Relaxed structures from a DFT study of a free-standing (10-10) film of 4 cation layers cut from wurtzite (P63mc) ZnO; bare

They can include metastable forms, forms that only their symmetry keeps from distorting, and reference structures, such as a clean host or a free molecule. Many lattices were held, and may come from another functional. Learned potentials proposed many of the starting structures, and made any amorphous part.

A film (8 O and 8 Zn atoms), relaxed in r2SCAN+rVV10:
16
Lattice="3.2307 0 0 0 5.2 0 0 0 23.3" pbc="T T F"
O 3.228 1.978 6.987
Zn 3.228 0.168 7.335
Zn 1.612 2.582 7.803
O 1.612 4.547 7.953
O 1.614 1.947 9.754
Zn 1.613 5.187 9.868
Zn 3.229 2.563 10.665
O 3.229 4.539 10.75
O 3.229 1.938 12.551
Zn 3.228 5.162 12.637
Zn 1.614 2.585 13.432
O 1.613 4.545 13.546
O 1.614 1.942 15.347
Zn 1.611 5.177 15.498
Zn 3.229 2.761 15.965
O 3.227 4.572 16.313
